Relaxed surfaces of Mn5GaSi (P4/nmm)

Miller indices refer to the conventional cell with roughly a = 3.8 Å, c = 13.3 Å. A slab's termination, or an adsorbate's site, needn't be the most stable one. Unless it was free, the lattice is the bulk crystal's, which may come from another functional.

A (001) slab (4 Ga, 20 Mn and 4 Si atoms), relaxed in RPBE:
28
Lattice="3.7352 0 0 0 3.7352 0 0 0 38.9465" pbc="T T F"
Mn 1.868 0 7.314
Si 0 1.868 7.55
Mn 0 0 9.125
Mn 1.868 1.868 9.125
Ga 1.868 0 10.949
Mn 0 1.868 10.964
Mn 0 0 12.799
Mn 1.868 1.868 12.799
Mn 1.868 0 14.641
Ga 0 1.868 14.652
Mn 0 0 16.472
Mn 1.868 1.868 16.472
Si 1.868 0 18.055
Mn 0 1.868 18.464
Mn 1.868 0 20.483
Si 0 1.868 20.892
Mn 0 0 22.474
Mn 1.868 1.868 22.474
Ga 1.868 0 24.294
Mn 0 1.868 24.305
Mn 0 0 26.148
Mn 1.868 1.868 26.148
Mn 1.868 0 27.982
Ga 0 1.868 27.997
Mn 0 0 29.821
Mn 1.868 1.868 29.821
Si 1.868 0 31.397
Mn 0 1.868 31.631

A (001) slab with C added as an adsorbate (1 C, 16 Ga, 80 Mn and 16 Si atoms, net moment 1.5 μB), relaxed in RPBE with the first 56 atoms held:
113
Lattice="7.4704 0 0 0 7.4704 0 0 0 38.9465" pbc="T T F"
Mn 1.868 0 6.064
Mn 5.603 0 6.064
Mn 1.868 3.735 6.064
Mn 5.603 3.735 6.064
Si 0 1.868 6.3
Si 3.735 1.868 6.3
Si 0 5.603 6.3
Si 3.735 5.603 6.3
Mn 0 0 7.875
Mn 3.735 0 7.875
Mn 1.868 1.868 7.875
Mn 5.603 1.868 7.875
Mn 0 3.735 7.875
Mn 3.735 3.735 7.875
Mn 1.868 5.603 7.875
Mn 5.603 5.603 7.875
Ga 1.868 0 9.699
Ga 5.603 0 9.699
Mn 0 1.868 9.714
Mn 3.735 1.868 9.714
Ga 1.868 3.735 9.699
Ga 5.603 3.735 9.699
Mn 0 5.603 9.714
Mn 3.735 5.603 9.714
Mn 0 0 11.549
Mn 3.735 0 11.549
Mn 1.868 1.868 11.549
Mn 5.603 1.868 11.549
Mn 0 3.735 11.549
Mn 3.735 3.735 11.549
Mn 1.868 5.603 11.549
Mn 5.603 5.603 11.549
Mn 1.868 0 13.391
Mn 5.603 0 13.391
Ga 0 1.868 13.402
Ga 3.735 1.868 13.402
Mn 1.868 3.735 13.391
Mn 5.603 3.735 13.391
Ga 0 5.603 13.402
Ga 3.735 5.603 13.402
Mn 0 0 15.222
Mn 3.735 0 15.222
Mn 1.868 1.868 15.222
Mn 5.603 1.868 15.222
Mn 0 3.735 15.222
Mn 3.735 3.735 15.222
Mn 1.868 5.603 15.222
Mn 5.603 5.603 15.222
Si 1.868 0 16.805
Si 5.603 0 16.805
Si 1.868 3.735 16.805
Si 5.603 3.735 16.805
Mn 0 1.868 17.214
Mn 3.735 1.868 17.214
Mn 0 5.603 17.214
Mn 3.735 5.603 17.214
Mn 1.867 0 19.235
Mn 5.604 0 19.235
Mn 1.869 3.735 19.234
Mn 5.601 3.735 19.234
Si 0 1.87 19.642
Si 3.735 1.869 19.643
Si 0 5.6 19.642
Si 3.735 5.601 19.643
Mn 0 0 21.223
Mn 3.735 0 21.222
Mn 1.867 1.867 21.225
Mn 5.603 1.867 21.225
Mn 0 3.735 21.225
Mn 3.735 3.735 21.226
Mn 1.867 5.603 21.225
Mn 5.603 5.603 21.225
Ga 1.869 0 23.047
Ga 5.601 0 23.047
Ga 1.867 3.735 23.045
Ga 5.603 3.735 23.045
Mn 0 1.868 23.058
Mn 3.735 1.867 23.057
Mn 0 5.602 23.058
Mn 3.735 5.604 23.057
Mn 0 0 24.898
Mn 3.735 0 24.906
Mn 1.867 1.868 24.897
Mn 5.604 1.868 24.897
Mn 0 3.735 24.902
Mn 3.735 3.735 24.893
Mn 1.867 5.602 24.897
Mn 5.604 5.602 24.897
Mn 1.862 0 26.734
Mn 5.608 0 26.734
Ga 3.735 1.87 26.749
Mn 1.867 3.735 26.734
Mn 5.603 3.735 26.734
Ga 3.735 5.601 26.749
Ga 0 1.853 26.753
Ga 0 5.617 26.753
Mn 0 3.735 28.534
Mn 0 0 28.615
Mn 3.735 0 28.575
Mn 1.863 1.857 28.59
Mn 5.607 1.857 28.59
Mn 3.735 3.735 28.574
Mn 1.863 5.614 28.59
Mn 5.607 5.614 28.59
Si 1.882 3.735 30.159
Si 5.588 3.735 30.159
Si 1.87 0 30.279
Si 5.6 0 30.279
Mn 3.735 1.834 30.42
Mn 0 1.983 30.432
Mn 0 5.487 30.432
Mn 3.735 5.636 30.42
C 0 0 30.711

A (001) slab with O added as an adsorbate (16 Ga, 80 Mn, 1 O and 16 Si atoms, net moment 0.4 μB), relaxed in RPBE with the first 56 atoms held:
113
Lattice="7.4704 0 0 0 7.4704 0 0 0 38.9465" pbc="T T F"
Mn 1.868 0 6.064
Mn 5.603 0 6.064
Mn 1.868 3.735 6.064
Mn 5.603 3.735 6.064
Si 0 1.868 6.3
Si 3.735 1.868 6.3
Si 0 5.603 6.3
Si 3.735 5.603 6.3
Mn 0 0 7.875
Mn 3.735 0 7.875
Mn 1.868 1.868 7.875
Mn 5.603 1.868 7.875
Mn 0 3.735 7.875
Mn 3.735 3.735 7.875
Mn 1.868 5.603 7.875
Mn 5.603 5.603 7.875
Ga 1.868 0 9.699
Ga 5.603 0 9.699
Mn 0 1.868 9.714
Mn 3.735 1.868 9.714
Ga 1.868 3.735 9.699
Ga 5.603 3.735 9.699
Mn 0 5.603 9.714
Mn 3.735 5.603 9.714
Mn 0 0 11.549
Mn 3.735 0 11.549
Mn 1.868 1.868 11.549
Mn 5.603 1.868 11.549
Mn 0 3.735 11.549
Mn 3.735 3.735 11.549
Mn 1.868 5.603 11.549
Mn 5.603 5.603 11.549
Mn 1.868 0 13.391
Mn 5.603 0 13.391
Ga 0 1.868 13.402
Ga 3.735 1.868 13.402
Mn 1.868 3.735 13.391
Mn 5.603 3.735 13.391
Ga 0 5.603 13.402
Ga 3.735 5.603 13.402
Mn 0 0 15.222
Mn 3.735 0 15.222
Mn 1.868 1.868 15.222
Mn 5.603 1.868 15.222
Mn 0 3.735 15.222
Mn 3.735 3.735 15.222
Mn 1.868 5.603 15.222
Mn 5.603 5.603 15.222
Si 1.868 0 16.805
Si 5.603 0 16.805
Si 1.868 3.735 16.805
Si 5.603 3.735 16.805
Mn 0 1.868 17.214
Mn 3.735 1.868 17.214
Mn 0 5.603 17.214
Mn 3.735 5.603 17.214
Mn 1.881 3.727 19.235
Mn 5.617 3.727 19.234
Mn 1.881 7.462 19.235
Mn 5.617 7.463 19.235
Si 0.014 1.86 19.644
Si 3.751 1.859 19.644
Si 0.016 5.594 19.644
Si 3.749 5.595 19.644
Mn 1.883 1.859 21.224
Mn 5.619 1.859 21.227
Mn 0.016 3.726 21.227
Mn 3.751 3.727 21.225
Mn 1.884 5.594 21.227
Mn 5.619 5.595 21.225
Mn 0.016 7.463 21.224
Mn 3.751 7.462 21.227
Ga 1.888 3.724 23.046
Ga 5.618 3.728 23.045
Ga 1.884 7.462 23.047
Ga 5.622 7.458 23.046
Mn 0.017 1.859 23.064
Mn 3.754 1.857 23.059
Mn 0.019 5.592 23.059
Mn 3.751 5.595 23.058
Mn 1.89 1.858 24.904
Mn 5.619 1.857 24.893
Mn 0.02 3.728 24.893
Mn 3.754 3.727 24.906
Mn 1.888 5.594 24.897
Mn 5.62 5.592 24.906
Mn 0.018 7.457 24.904
Mn 3.752 7.458 24.897
Ga 0.019 1.857 26.739
Mn 1.894 3.727 26.729
Mn 5.624 3.723 26.723
Mn 1.888 7.459 26.739
Mn 5.62 7.453 26.729
Ga 3.763 1.842 26.756
Ga 0.035 5.584 26.756
Ga 3.74 5.607 26.765
Mn 1.887 1.871 28.549
Mn 0.006 7.461 28.549
Mn 5.646 1.852 28.578
Mn 0.024 3.702 28.578
Mn 3.767 3.722 28.551
Mn 1.881 5.599 28.632
Mn 5.625 5.58 28.551
Mn 3.748 7.467 28.632
Si 1.893 3.729 30.145
Si 1.884 7.463 30.117
Si 5.619 7.454 30.145
Si 5.648 3.699 30.155
Mn 3.798 1.942 30.385
Mn 3.827 5.521 30.368
Mn 7.405 5.549 30.386
Mn 0.081 1.796 30.532
O 1.321 0.557 31.572

A (001) slab with O added as an adsorbate (16 Ga, 80 Mn, 1 O and 16 Si atoms, net moment 0.4 μB), relaxed in RPBE with the first 56 atoms held:
113
Lattice="7.4704 0 0 0 7.4704 0 0 0 38.9465" pbc="T T F"
Mn 1.868 0 6.064
Mn 5.603 0 6.064
Mn 1.868 3.735 6.064
Mn 5.603 3.735 6.064
Si 0 1.868 6.3
Si 3.735 1.868 6.3
Si 0 5.603 6.3
Si 3.735 5.603 6.3
Mn 0 0 7.875
Mn 3.735 0 7.875
Mn 1.868 1.868 7.875
Mn 5.603 1.868 7.875
Mn 0 3.735 7.875
Mn 3.735 3.735 7.875
Mn 1.868 5.603 7.875
Mn 5.603 5.603 7.875
Ga 1.868 0 9.699
Ga 5.603 0 9.699
Mn 0 1.868 9.714
Mn 3.735 1.868 9.714
Ga 1.868 3.735 9.699
Ga 5.603 3.735 9.699
Mn 0 5.603 9.714
Mn 3.735 5.603 9.714
Mn 0 0 11.549
Mn 3.735 0 11.549
Mn 1.868 1.868 11.549
Mn 5.603 1.868 11.549
Mn 0 3.735 11.549
Mn 3.735 3.735 11.549
Mn 1.868 5.603 11.549
Mn 5.603 5.603 11.549
Mn 1.868 0 13.391
Mn 5.603 0 13.391
Ga 0 1.868 13.402
Ga 3.735 1.868 13.402
Mn 1.868 3.735 13.391
Mn 5.603 3.735 13.391
Ga 0 5.603 13.402
Ga 3.735 5.603 13.402
Mn 0 0 15.222
Mn 3.735 0 15.222
Mn 1.868 1.868 15.222
Mn 5.603 1.868 15.222
Mn 0 3.735 15.222
Mn 3.735 3.735 15.222
Mn 1.868 5.603 15.222
Mn 5.603 5.603 15.222
Si 1.868 0 16.805
Si 5.603 0 16.805
Si 1.868 3.735 16.805
Si 5.603 3.735 16.805
Mn 0 1.868 17.214
Mn 3.735 1.868 17.214
Mn 0 5.603 17.214
Mn 3.735 5.603 17.214
Mn 1.857 0 19.234
Mn 5.592 0 19.235
Mn 1.856 3.735 19.235
Mn 5.592 3.735 19.234
Si 3.724 1.866 19.644
Si 7.459 1.868 19.644
Si 3.724 5.604 19.644
Si 7.459 5.602 19.644
Mn 3.723 0 21.228
Mn 7.458 0 21.224
Mn 1.856 1.867 21.226
Mn 5.592 1.867 21.227
Mn 3.723 3.735 21.224
Mn 7.459 3.735 21.228
Mn 1.856 5.603 21.226
Mn 5.592 5.603 21.227
Ga 1.852 0 23.048
Ga 5.593 0 23.048
Ga 1.859 3.735 23.046
Ga 5.587 3.735 23.046
Mn 3.722 1.865 23.058
Mn 7.458 1.868 23.063
Mn 3.722 5.605 23.058
Mn 7.458 5.602 23.063
Mn 3.718 0 24.895
Mn 7.456 0 24.91
Mn 1.856 1.867 24.901
Mn 5.587 1.868 24.902
Mn 3.722 3.735 24.91
Mn 7.457 3.735 24.888
Mn 1.856 5.603 24.901
Mn 5.587 5.603 24.902
Mn 1.851 0 26.741
Mn 5.585 0 26.725
Ga 7.465 1.891 26.749
Mn 1.862 3.735 26.734
Mn 5.589 3.735 26.729
Ga 7.465 5.58 26.749
Ga 3.716 1.855 26.762
Ga 3.716 5.615 26.762
Mn 7.43 0 28.491
Mn 3.714 0 28.612
Mn 1.849 1.88 28.599
Mn 5.606 1.883 28.568
Mn 3.733 3.735 28.553
Mn 7.464 3.735 28.634
Mn 1.849 5.591 28.599
Mn 5.606 5.587 28.568
Si 1.849 0 30.067
Si 5.549 0 30.107
Si 1.856 3.735 30.18
Si 5.618 3.735 30.183
Mn 3.775 1.964 30.365
Mn 3.775 5.507 30.365
Mn 7.429 1.749 30.511
Mn 7.429 5.722 30.511
O 1.036 0 31.519

A (001) slab (16 Ga, 80 Mn and 16 Si atoms), relaxed in RPBE with the first 56 atoms held:
112
Lattice="7.4704 0 0 0 7.4704 0 0 0 38.9465" pbc="T T F"
Mn 1.868 0 6.064
Mn 5.603 0 6.064
Mn 1.868 3.735 6.064
Mn 5.603 3.735 6.064
Si 0 1.868 6.3
Si 3.735 1.868 6.3
Si 0 5.603 6.3
Si 3.735 5.603 6.3
Mn 0 0 7.875
Mn 3.735 0 7.875
Mn 1.868 1.868 7.875
Mn 5.603 1.868 7.875
Mn 0 3.735 7.875
Mn 3.735 3.735 7.875
Mn 1.868 5.603 7.875
Mn 5.603 5.603 7.875
Ga 1.868 0 9.699
Ga 5.603 0 9.699
Mn 0 1.868 9.714
Mn 3.735 1.868 9.714
Ga 1.868 3.735 9.699
Ga 5.603 3.735 9.699
Mn 0 5.603 9.714
Mn 3.735 5.603 9.714
Mn 0 0 11.549
Mn 3.735 0 11.549
Mn 1.868 1.868 11.549
Mn 5.603 1.868 11.549
Mn 0 3.735 11.549
Mn 3.735 3.735 11.549
Mn 1.868 5.603 11.549
Mn 5.603 5.603 11.549
Mn 1.868 0 13.391
Mn 5.603 0 13.391
Ga 0 1.868 13.402
Ga 3.735 1.868 13.402
Mn 1.868 3.735 13.391
Mn 5.603 3.735 13.391
Ga 0 5.603 13.402
Ga 3.735 5.603 13.402
Mn 0 0 15.222
Mn 3.735 0 15.222
Mn 1.868 1.868 15.222
Mn 5.603 1.868 15.222
Mn 0 3.735 15.222
Mn 3.735 3.735 15.222
Mn 1.868 5.603 15.222
Mn 5.603 5.603 15.222
Si 1.868 0 16.805
Si 5.603 0 16.805
Si 1.868 3.735 16.805
Si 5.603 3.735 16.805
Mn 0 1.868 17.214
Mn 3.735 1.868 17.214
Mn 0 5.603 17.214
Mn 3.735 5.603 17.214
Mn 1.88 3.728 19.235
Mn 5.615 3.728 19.235
Mn 1.88 7.464 19.235
Mn 5.615 7.464 19.235
Si 0.013 1.861 19.644
Si 3.748 1.861 19.644
Si 0.013 5.596 19.644
Si 3.748 5.596 19.644
Mn 1.881 1.86 21.227
Mn 5.616 1.86 21.227
Mn 0.014 3.728 21.227
Mn 3.749 3.728 21.227
Mn 1.881 5.595 21.227
Mn 5.616 5.595 21.227
Mn 0.014 7.463 21.227
Mn 3.749 7.463 21.227
Ga 1.882 3.727 23.048
Ga 5.617 3.728 23.047
Ga 1.882 7.463 23.048
Ga 5.618 7.462 23.048
Mn 0.014 1.86 23.059
Mn 3.75 1.859 23.059
Mn 0.015 5.594 23.059
Mn 3.75 5.595 23.059
Mn 1.883 1.859 24.902
Mn 5.618 1.859 24.902
Mn 0.015 3.727 24.902
Mn 3.751 3.727 24.902
Mn 1.883 5.594 24.901
Mn 5.618 5.594 24.902
Mn 0.016 7.462 24.902
Mn 3.751 7.462 24.902
Mn 1.884 3.726 26.737
Mn 5.619 3.726 26.737
Mn 1.884 7.461 26.737
Mn 5.619 7.461 26.737
Ga 0.016 1.859 26.752
Ga 3.751 1.859 26.751
Ga 0.016 5.594 26.751
Ga 3.751 5.594 26.752
Mn 1.885 1.858 28.577
Mn 5.62 1.858 28.576
Mn 0.017 3.726 28.576
Mn 3.752 3.726 28.577
Mn 1.884 5.594 28.576
Mn 5.62 5.593 28.577
Mn 0.017 7.461 28.577
Mn 3.752 7.461 28.576
Si 1.885 3.726 30.152
Si 5.62 3.726 30.151
Si 1.884 7.461 30.152
Si 5.62 7.461 30.152
Mn 0.016 1.859 30.388
Mn 3.752 1.858 30.388
Mn 0.017 5.593 30.388
Mn 3.752 5.594 30.388
